Relaxed crystal structures

Al4BiSb3 (R3m), relaxed in r2SCAN:
{"group": "R3m", "cell": {"a": 4.398, "c": 43.148}, "sites": [["Bi", "3a", 0, 0, 0], ["Al", "3a", 0, 0, 0.0637], ["Sb", "3a", 0, 0, 0.7506], ["Al", "3a", 0, 0, 0.8128], ["Sb", "3a", 0, 0, 0.4998], ["Al", "3a", 0, 0, 0.5618], ["Sb", "3a", 0, 0, 0.2489], ["Al", "3a", 0, 0, 0.3109]]}

KAl2SnBi3 (R3m), relaxed in r2SCAN:
{"group": "R3m", "cell": {"a": 4.499, "c": 42.256}, "sites": [["Sn", "3a", 0, 0, 0], ["Bi", "3a", 0, 0, 0.3671], ["Al", "3a", 0, 0, 0.4331], ["Bi", "3a", 0, 0, 0.7873], ["Al", "3a", 0, 0, 0.8534], ["Bi", "3a", 0, 0, 0.2099], ["K", "3a", 0, 0, 0.6021]]}

BiNb3S6 (P6322), relaxed in r2SCAN:
{"group": "P6_322", "cell": {"a": 5.828, "c": 14.226}, "sites": [["Bi", "2c", "1/3", "2/3", 0.25], ["Nb", "2a", 0, 0, 0], ["Nb", "4f", "1/3", "2/3", 0.9996], ["S", "12i", 0.333, 0.0048, 0.3901]]}

BiTa3S6 (P6322), relaxed in r2SCAN:
{"group": "P6_322", "cell": {"a": 5.785, "c": 14.33}, "sites": [["Bi", "2c", "1/3", "2/3", 0.25], ["Ta", "2a", 0, 0, 0], ["Ta", "4f", "1/3", "2/3", 0.9998], ["S", "12i", 0.3334, 0.0059, 0.3908]]}

BiTa3S6 (P63/mcm), relaxed in r2SCAN:
{"group": "P6_3/mcm", "cell": {"a": 5.788, "c": 14.359}, "sites": [["Bi", "2b", 0, 0, 0], ["Ta", "6g", 0.3317, 0, 0.25], ["S", "12k", 0.6669, 0, 0.1409]]}

KAl3SnBiSb3 (P3m1), relaxed in r2SCAN:
{"group": "P3m1", "cell": {"a": 4.407, "c": 17.513}, "sites": [["Sn", "1a", 0, 0, 0], ["Sb", "1b", "1/3", "2/3", 0.0785], ["Al", "1b", "1/3", "2/3", 0.2322], ["Sb", "1c", "2/3", "1/3", 0.2801], ["Al", "1c", "2/3", "1/3", 0.4346], ["Bi", "1a", 0, 0, 0.4886], ["Al", "1a", 0, 0, 0.6468], ["Sb", "1b", "1/3", "2/3", 0.6994], ["K", "1c", "2/3", "1/3", 0.837]]}

KAl8SnBi2Sb7 (R3m), relaxed in r2SCAN:
{"group": "R3m", "cell": {"a": 4.396, "c": 106.564}, "sites": [["Sn", "3a", 0, 0, 0.0002], ["Bi", "3a", 0, 0, 0.3474], ["Al", "3a", 0, 0, 0.3733], ["Bi", "3a", 0, 0, 0.7156], ["Al", "3a", 0, 0, 0.7416], ["Sb", "3a", 0, 0, 0.083], ["Al", "3a", 0, 0, 0.1083], ["Sb", "3a", 0, 0, 0.4498], ["Al", "3a", 0, 0, 0.475], ["Sb", "3a", 0, 0, 0.8165], ["Al", "3a", 0, 0, 0.8417], ["Sb", "3a", 0, 0, 0.1832], ["Al", "3a", 0, 0, 0.2085], ["Sb", "3a", 0, 0, 0.5499], ["Al", "3a", 0, 0, 0.5752], ["Sb", "3a", 0, 0, 0.9166], ["Al", "3a", 0, 0, 0.9418], ["Sb", "3a", 0, 0, 0.284], ["K", "3a", 0, 0, 0.6394]]}

Al9Bi2Sb9 (R3m), relaxed in r2SCAN:
{"group": "R3m", "cell": {"a": 4.384, "c": 108.768}, "sites": [["Bi", "3a", 0, 0, 0], ["Bi", "3a", 0, 0, 0.3485], ["Al", "3a", 0, 0, 0.3739], ["Sb", "3a", 0, 0, 0.7152], ["Al", "3a", 0, 0, 0.7399], ["Sb", "3a", 0, 0, 0.0813], ["Al", "3a", 0, 0, 0.106], ["Sb", "3a", 0, 0, 0.4474], ["Al", "3a", 0, 0, 0.4721], ["Sb", "3a", 0, 0, 0.8135], ["Al", "3a", 0, 0, 0.8381], ["Sb", "3a", 0, 0, 0.1796], ["Al", "3a", 0, 0, 0.2042], ["Sb", "3a", 0, 0, 0.5456], ["Al", "3a", 0, 0, 0.5703], ["Sb", "3a", 0, 0, 0.9117], ["Al", "3a", 0, 0, 0.9364], ["Sb", "3a", 0, 0, 0.2778], ["Al", "3a", 0, 0, 0.3024], ["Sb", "3a", 0, 0, 0.6446]]}

Al9PbBi2Sb7Te (R3m), relaxed in r2SCAN:
{"group": "R3m", "cell": {"a": 4.405, "c": 109.211}, "sites": [["Pb", "3a", 0, 0, 0.002], ["Te", "3a", 0, 0, 0.3514], ["Al", "3a", 0, 0, 0.3754], ["Sb", "3a", 0, 0, 0.7166], ["Al", "3a", 0, 0, 0.7411], ["Sb", "3a", 0, 0, 0.0825], ["Al", "3a", 0, 0, 0.107], ["Sb", "3a", 0, 0, 0.4483], ["Al", "3a", 0, 0, 0.4729], ["Sb", "3a", 0, 0, 0.8142], ["Al", "3a", 0, 0, 0.8387], ["Sb", "3a", 0, 0, 0.18], ["Al", "3a", 0, 0, 0.2046], ["Sb", "3a", 0, 0, 0.5459], ["Al", "3a", 0, 0, 0.5705], ["Sb", "3a", 0, 0, 0.9118], ["Al", "3a", 0, 0, 0.9363], ["Bi", "3a", 0, 0, 0.2785], ["Al", "3a", 0, 0, 0.3037], ["Bi", "3a", 0, 0, 0.6469]]}

InAl4BiSb4 (P3m1), relaxed in r2SCANh:
{"group": "P3m1", "cell": {"a": 4.427, "c": 36.358}, "sites": [["Bi", "1a", 0, 0, 0], ["In", "1a", 0, 0, 0.0794], ["Bi", "1b", "1/3", "2/3", 0.1116], ["In", "1b", "1/3", "2/3", 0.1907], ["Sb", "1c", "2/3", "1/3", 0.2199], ["Al", "1c", "2/3", "1/3", 0.293], ["Sb", "1a", 0, 0, 0.3166], ["Al", "1a", 0, 0, 0.3905], ["Sb", "1c", "2/3", "1/3", 0.4144], ["Al", "1c", "2/3", "1/3", 0.4879], ["Sb", "1b", "1/3", "2/3", 0.5115], ["Al", "1b", "1/3", "2/3", 0.585], ["Sb", "1a", 0, 0, 0.6086], ["Al", "1a", 0, 0, 0.6821], ["Sb", "1c", "2/3", "1/3", 0.7057], ["Al", "1c", "2/3", "1/3", 0.7792], ["Sb", "1b", "1/3", "2/3", 0.8029], ["Al", "1b", "1/3", "2/3", 0.8768], ["Sb", "1c", "2/3", "1/3", 0.9007], ["Al", "1c", "2/3", "1/3", 0.9742]]}

InGaAl8Bi2Sb8 (P3m1), relaxed in r2SCANh:
{"group": "P3m1", "cell": {"a": 4.403, "c": 36.078}, "sites": [["Bi", "1a", 0, 0, 0], ["Ga", "1a", 0, 0, 0.0756], ["Bi", "1b", "1/3", "2/3", 0.1018], ["In", "1b", "1/3", "2/3", 0.182], ["Sb", "1c", "2/3", "1/3", 0.2119], ["Al", "1c", "2/3", "1/3", 0.2855], ["Sb", "1a", 0, 0, 0.3096], ["Al", "1a", 0, 0, 0.384], ["Sb", "1c", "2/3", "1/3", 0.4083], ["Al", "1c", "2/3", "1/3", 0.4823], ["Sb", "1b", "1/3", "2/3", 0.5064], ["Al", "1b", "1/3", "2/3", 0.5804], ["Sb", "1a", 0, 0, 0.6045], ["Al", "1a", 0, 0, 0.6786], ["Sb", "1c", "2/3", "1/3", 0.7027], ["Al", "1c", "2/3", "1/3", 0.7766], ["Sb", "1b", "1/3", "2/3", 0.8008], ["Al", "1b", "1/3", "2/3", 0.8752], ["Sb", "1c", "2/3", "1/3", 0.8995], ["Al", "1c", "2/3", "1/3", 0.9736]]}

CaAl9Bi2Sb7Te (R3m), relaxed in r2SCANh:
{"group": "R3m", "cell": {"a": 4.396, "c": 108.102}, "sites": [["Ca", "3a", 0, 0, 0.0019], ["Te", "3a", 0, 0, 0.3503], ["Al", "3a", 0, 0, 0.3744], ["Sb", "3a", 0, 0, 0.7157], ["Al", "3a", 0, 0, 0.7403], ["Sb", "3a", 0, 0, 0.0818], ["Al", "3a", 0, 0, 0.1064], ["Sb", "3a", 0, 0, 0.4478], ["Al", "3a", 0, 0, 0.4725], ["Sb", "3a", 0, 0, 0.8139], ["Al", "3a", 0, 0, 0.8385], ["Sb", "3a", 0, 0, 0.1799], ["Al", "3a", 0, 0, 0.2046], ["Sb", "3a", 0, 0, 0.546], ["Al", "3a", 0, 0, 0.5707], ["Sb", "3a", 0, 0, 0.9121], ["Al", "3a", 0, 0, 0.9367], ["Bi", "3a", 0, 0, 0.2789], ["Al", "3a", 0, 0, 0.3041], ["Bi", "3a", 0, 0, 0.6474]]}

BaAl9Bi2Sb7Te (R3m), relaxed in r2SCANh:
{"group": "R3m", "cell": {"a": 4.421, "c": 110.016}, "sites": [["Ba", "3a", 0, 0, 0.0001], ["Te", "3a", 0, 0, 0.3521], ["Al", "3a", 0, 0, 0.3757], ["Sb", "3a", 0, 0, 0.7167], ["Al", "3a", 0, 0, 0.7409], ["Sb", "3a", 0, 0, 0.0821], ["Al", "3a", 0, 0, 0.1064], ["Sb", "3a", 0, 0, 0.4475], ["Al", "3a", 0, 0, 0.4718], ["Sb", "3a", 0, 0, 0.8129], ["Al", "3a", 0, 0, 0.8372], ["Sb", "3a", 0, 0, 0.1783], ["Al", "3a", 0, 0, 0.2026], ["Sb", "3a", 0, 0, 0.5437], ["Al", "3a", 0, 0, 0.568], ["Sb", "3a", 0, 0, 0.9091], ["Al", "3a", 0, 0, 0.9334], ["Bi", "3a", 0, 0, 0.2753], ["Al", "3a", 0, 0, 0.3001], ["Bi", "3a", 0, 0, 0.6429]]}

SrAl13Bi3Sb10Te (P3m1), relaxed in r2SCANh:
{"group": "P3m1", "cell": {"a": 4.405, "c": 50.645}, "sites": [["Sr", "1a", 0, 0, 0.0001], ["Te", "1b", "1/3", "2/3", 0.0365], ["Al", "1b", "1/3", "2/3", 0.0877], ["Sb", "1c", "2/3", "1/3", 0.1045], ["Al", "1c", "2/3", "1/3", 0.1572], ["Sb", "1a", 0, 0, 0.1744], ["Al", "1a", 0, 0, 0.227], ["Sb", "1b", "1/3", "2/3", 0.2442], ["Al", "1b", "1/3", "2/3", 0.2968], ["Sb", "1c", "2/3", "1/3", 0.314], ["Al", "1c", "2/3", "1/3", 0.3666], ["Sb", "1a", 0, 0, 0.3838], ["Al", "1a", 0, 0, 0.4364], ["Sb", "1b", "1/3", "2/3", 0.4536], ["Al", "1b", "1/3", "2/3", 0.5062], ["Sb", "1c", "2/3", "1/3", 0.5234], ["Al", "1c", "2/3", "1/3", 0.576], ["Sb", "1a", 0, 0, 0.5932], ["Al", "1a", 0, 0, 0.6458], ["Sb", "1b", "1/3", "2/3", 0.6629], ["Al", "1b", "1/3", "2/3", 0.7156], ["Sb", "1c", "2/3", "1/3", 0.7327], ["Al", "1c", "2/3", "1/3", 0.7854], ["Bi", "1a", 0, 0, 0.8042], ["Al", "1a", 0, 0, 0.8582], ["Bi", "1b", "1/3", "2/3", 0.8769], ["Al", "1b", "1/3", "2/3", 0.9308], ["Bi", "1c", "2/3", "1/3", 0.9518]]}

CaAl9Bi2Sb7Te (R3m), relaxed in r2SCAN:
{"group": "R3m", "cell": {"a": 4.402, "c": 108.562}, "sites": [["Ca", "3a", 0, 0, 0.002], ["Te", "3a", 0, 0, 0.3504], ["Al", "3a", 0, 0, 0.3744], ["Sb", "3a", 0, 0, 0.7157], ["Al", "3a", 0, 0, 0.7403], ["Sb", "3a", 0, 0, 0.0818], ["Al", "3a", 0, 0, 0.1064], ["Sb", "3a", 0, 0, 0.4478], ["Al", "3a", 0, 0, 0.4724], ["Sb", "3a", 0, 0, 0.8139], ["Al", "3a", 0, 0, 0.8385], ["Sb", "3a", 0, 0, 0.1799], ["Al", "3a", 0, 0, 0.2046], ["Sb", "3a", 0, 0, 0.546], ["Al", "3a", 0, 0, 0.5706], ["Sb", "3a", 0, 0, 0.9121], ["Al", "3a", 0, 0, 0.9367], ["Bi", "3a", 0, 0, 0.2789], ["Al", "3a", 0, 0, 0.3042], ["Bi", "3a", 0, 0, 0.6475]]}

CaAl9Bi2Sb7Te (R3m), relaxed in r2SCAN:
{"group": "R3m", "cell": {"a": 4.405, "c": 216.627}, "sites": [["Ca", "3a", 0, 0, 0.0001], ["Te", "3a", 0, 0, 0.6747], ["Ca", "3a", 0, 0, 0.3508], ["Te", "3a", 0, 0, 0.0251], ["Al", "3a", 0, 0, 0.0371], ["Sb", "3a", 0, 0, 0.7078], ["Al", "3a", 0, 0, 0.7201], ["Sb", "3a", 0, 0, 0.3908], ["Al", "3a", 0, 0, 0.4031], ["Sb", "3a", 0, 0, 0.0739], ["Al", "3a", 0, 0, 0.0862], ["Sb", "3a", 0, 0, 0.7569], ["Al", "3a", 0, 0, 0.7693], ["Sb", "3a", 0, 0, 0.44], ["Al", "3a", 0, 0, 0.4523], ["Sb", "3a", 0, 0, 0.123], ["Al", "3a", 0, 0, 0.1354], ["Sb", "3a", 0, 0, 0.8061], ["Al", "3a", 0, 0, 0.8184], ["Sb", "3a", 0, 0, 0.4892], ["Al", "3a", 0, 0, 0.5015], ["Sb", "3a", 0, 0, 0.1722], ["Al", "3a", 0, 0, 0.1845], ["Sb", "3a", 0, 0, 0.8553], ["Al", "3a", 0, 0, 0.8676], ["Sb", "3a", 0, 0, 0.5383], ["Al", "3a", 0, 0, 0.5507], ["Sb", "3a", 0, 0, 0.2214], ["Al", "3a", 0, 0, 0.2337], ["Sb", "3a", 0, 0, 0.9044], ["Al", "3a", 0, 0, 0.9168], ["Sb", "3a", 0, 0, 0.5875], ["Al", "3a", 0, 0, 0.5998], ["Bi", "3a", 0, 0, 0.271], ["Al", "3a", 0, 0, 0.2836], ["Bi", "3a", 0, 0, 0.9547], ["Al", "3a", 0, 0, 0.9674], ["Bi", "3a", 0, 0, 0.6385], ["Al", "3a", 0, 0, 0.6512], ["Bi", "3a", 0, 0, 0.3229]]}
